Relaxed crystal structures

HgCd2ZnTe4 (P-4m2), relaxed in r2SCAN+rVV10:
{"group": "P-4m2", "cell": {"a": 4.517, "c": 12.911}, "sites": [["Hg", "1a", 0, 0, 0], ["Cd", "2f", 0.5, 0.5, 0.2595], ["Zn", "1d", 0, 0, 0.5], ["Te", "2g", 0, 0.5, 0.1302], ["Te", "2g", 0, 0.5, 0.6103]]}

Cd2In2Te5 (C2), relaxed in r2SCAN+rVV10:
{"group": "C2", "cell": {"a": 14.108, "b": 6.303, "c": 10.038, "beta": 134.96}, "sites": [["Cd", "4c", 0.2106, 0.988, 0.8165], ["In", "4c", 0.3989, 0.0237, 0.607], ["Te", "2b", 0, 0.2578, 0.5], ["Te", "4c", 0.1778, 0.2272, 0.2731], ["Te", "4c", 0.0904, 0.7819, 0.9125]]}

Cd4In2Te7 (C2), relaxed in HSEsol:
{"group": "C2", "cell": {"a": 14.184, "b": 6.303, "c": 10.109, "beta": 97.82}, "sites": [["Cd", "4c", 0.2096, 0.4563, 0.118], ["Cd", "4c", 0.9304, 0.5, 0.2655], ["In", "4c", 0.1416, 0.0125, 0.4228], ["Te", "4c", 0.0625, 0.2081, 0.1951], ["Te", "4c", 0.8723, 0.7653, 0.0568], ["Te", "4c", 0.2826, 0.7376, 0.3498], ["Te", "2b", 0, 0.7403, 0.5]]}

Cd2Ga2Te5 (C2), relaxed in r2SCAN+rVV10:
{"group": "C2", "cell": {"a": 13.526, "b": 6.204, "c": 9.894, "beta": 135.04}, "sites": [["Cd", "4c", 0.2078, 0.985, 0.8101], ["Ga", "4c", 0.3946, 0.0201, 0.5995], ["Te", "2b", 0, 0.2806, 0.5], ["Te", "4c", 0.1801, 0.2293, 0.291], ["Te", "4c", 0.0785, 0.7621, 0.8948]]}

Cd2In2Te5 (P21), relaxed in r2SCAN+rVV10:
{"group": "P2_1", "cell": {"a": 7.719, "b": 7.337, "c": 11.786, "beta": 109.2}, "sites": [["Cd", "2a", 0.069, 0, 0.3144], ["Cd", "2a", 0.1496, 0.5244, 0.114], ["In", "2a", 0.3399, 0.5136, 0.5012], ["In", "2a", 0.4767, 0.0082, 0.1022], ["Te", "2a", 0.0368, 0.6196, 0.3081], ["Te", "2a", 0.1304, 0.133, 0.1024], ["Te", "2a", 0.2694, 0.6748, 0.6995], ["Te", "2a", 0.333, 0.1316, 0.5275], ["Te", "2a", 0.4952, 0.1265, 0.8803]]}

Cd2In2Te5 (C2), relaxed in r2SCAN+rVV10:
{"group": "C2", "cell": {"a": 14.209, "b": 6.294, "c": 14.102, "beta": 89.44}, "sites": [["Cd", "2a", 0, 0, 0], ["Cd", "2b", 0, 0.5369, 0.5], ["Cd", "4c", 0.8047, -0.0063, 0.3895], ["In", "4c", 0.2011, 0.4988, 0.0982], ["In", "4c", 0.0988, -0.0114, 0.2937], ["Te", "4c", 0.9476, 0.7193, 0.3289], ["Te", "4c", 0.8541, 0.7246, 0.0642], ["Te", "4c", 0.7651, 0.2777, 0.2401], ["Te", "4c", 0.0379, 0.2758, 0.1541], ["Te", "4c", 0.1491, 0.2451, 0.4501]]}
